Relaxed crystal structures

Sr2GaSiC6 (P-6m2), relaxed in r2SCAN:
{"group": "P-6m2", "cell": {"a": 4.305, "c": 9.433}, "sites": [["Sr", "2g", 0, 0, 0.265], ["Ga", "1d", "1/3", "2/3", 0.5], ["Si", "1f", "2/3", "1/3", 0.5], ["C", "6l", 0.3332, 0, 0]]}

Sr2ZnSiC6 (P-6m2), relaxed in r2SCAN:
{"group": "P-6m2", "cell": {"a": 4.319, "c": 9.236}, "sites": [["Sr", "2g", 0, 0, 0.2702], ["Zn", "1d", "1/3", "2/3", 0.5], ["Si", "1f", "2/3", "1/3", 0.5], ["C", "6l", 0.3331, 0.0001, 0]]}

Sr2GeSiC6 (P-6m2), relaxed in r2SCAN:
{"group": "P-6m2", "cell": {"a": 4.33, "c": 9.267}, "sites": [["Sr", "2g", 0, 0, 0.2713], ["Ge", "1d", "1/3", "2/3", 0.5], ["Si", "1f", "2/3", "1/3", 0.5], ["C", "6l", 0.3333, 0, 0]]}

SrGeC3 (P6/mmm), relaxed in r2SCAN:
{"group": "P6/mmm", "cell": {"a": 4.35, "c": 9.299}, "sites": [["Sr", "2e", 0, 0, 0.2311], ["Ge", "2c", "1/3", "2/3", 0], ["C", "6k", 0.3332, 0, 0.5]]}

Sr2GaSiC6 (P-6m2), relaxed in PBEsol:
{"group": "P-6m2", "cell": {"a": 4.301, "c": 9.281}, "sites": [["Sr", "2g", 0, 0, 0.2652], ["Ga", "1d", "1/3", "2/3", 0.5], ["Si", "1f", "2/3", "1/3", 0.5], ["C", "6l", 0.3332, 0, 0]]}

Ba2GaSiC6 (P-6m2), relaxed in PBEsol:
{"group": "P-6m2", "cell": {"a": 4.301, "c": 10.128}, "sites": [["Ba", "2g", 0, 0, 0.2632], ["Ga", "1d", "1/3", "2/3", 0.5], ["Si", "1f", "2/3", "1/3", 0.5], ["C", "6l", 0.3331, 0, 0]]}

Ca2GaSiC6 (P-6m2), relaxed in r2SCAN:
{"group": "P-6m2", "cell": {"a": 4.298, "c": 8.584}, "sites": [["Ca", "2g", 0, 0, 0.2672], ["Ga", "1d", "1/3", "2/3", 0.5], ["Si", "1f", "2/3", "1/3", 0.5], ["C", "6l", 0.3332, 0.0001, 0]]}

Ca2GaSiC6 (R3m), relaxed in r2SCAN:
{"group": "R3m", "cell": {"a": 4.284, "c": 26.367}, "sites": [["Ca", "3a", 0, 0, 0.0778], ["Ca", "3a", 0, 0, 0.9213], ["Ga", "3a", 0, 0, 0.3458], ["Si", "3a", 0, 0, 0.655], ["C", "18c", 0.3334, 0, 0.4998]]}

Ca2GaSiC6 (P3m1), relaxed in r2SCAN:
{"group": "P3m1", "cell": {"a": 4.285, "c": 8.8}, "sites": [["Ca", "1a", 0, 0, 0.265], ["Ca", "1a", 0, 0, 0.7335], ["Ga", "1b", "1/3", "2/3", 0.5386], ["Si", "1c", "2/3", "1/3", 0.4645], ["C", "6e", 0.3332, 0, -0.0002]]}

Sr2PtSiC6 (P-6m2), relaxed in PBEsol:
{"group": "P-6m2", "cell": {"a": 4.299, "c": 9.111}, "sites": [["Sr", "2g", 0, 0, 0.2774], ["Pt", "1d", "1/3", "2/3", 0.5], ["Si", "1f", "2/3", "1/3", 0.5], ["C", "6l", 0.3332, -0.0001, 0]]}

Sr2PdSiC6 (P-6m2), relaxed in PBEsol:
{"group": "P-6m2", "cell": {"a": 4.306, "c": 9.107}, "sites": [["Sr", "2g", 0, 0, 0.2774], ["Pd", "1d", "1/3", "2/3", 0.5], ["Si", "1f", "2/3", "1/3", 0.5], ["C", "6l", 0.3332, -0.0001, 0]]}

Sr2PdSiC6 (R3m), relaxed in PBEsol:
{"group": "R3m", "cell": {"a": 4.305, "c": 27.269}, "sites": [["Sr", "3a", 0, 0, 0.0743], ["Sr", "3a", 0, 0, 0.9258], ["Pd", "3a", 0, 0, 0.3335], ["Si", "3a", 0, 0, 0.6667], ["C", "18c", 0.3333, 0, 0.5001]]}

Sr2PdSiC6 (P-6m2), relaxed in r2SCAN:
{"group": "P-6m2", "cell": {"a": 4.313, "c": 9.262}, "sites": [["Sr", "2g", 0, 0, 0.2789], ["Pd", "1d", "1/3", "2/3", 0.5], ["Si", "1f", "2/3", "1/3", 0.5], ["C", "6l", 0.3333, -0.0001, 0]]}

Ca2PdSiC6 (P-6m2), relaxed in r2SCAN:
{"group": "P-6m2", "cell": {"a": 4.293, "c": 8.534}, "sites": [["Ca", "2g", 0, 0, 0.2827], ["Pd", "1d", "1/3", "2/3", 0.5], ["Si", "1f", "2/3", "1/3", 0.5], ["C", "6l", 0.3333, -0.0001, 0]]}
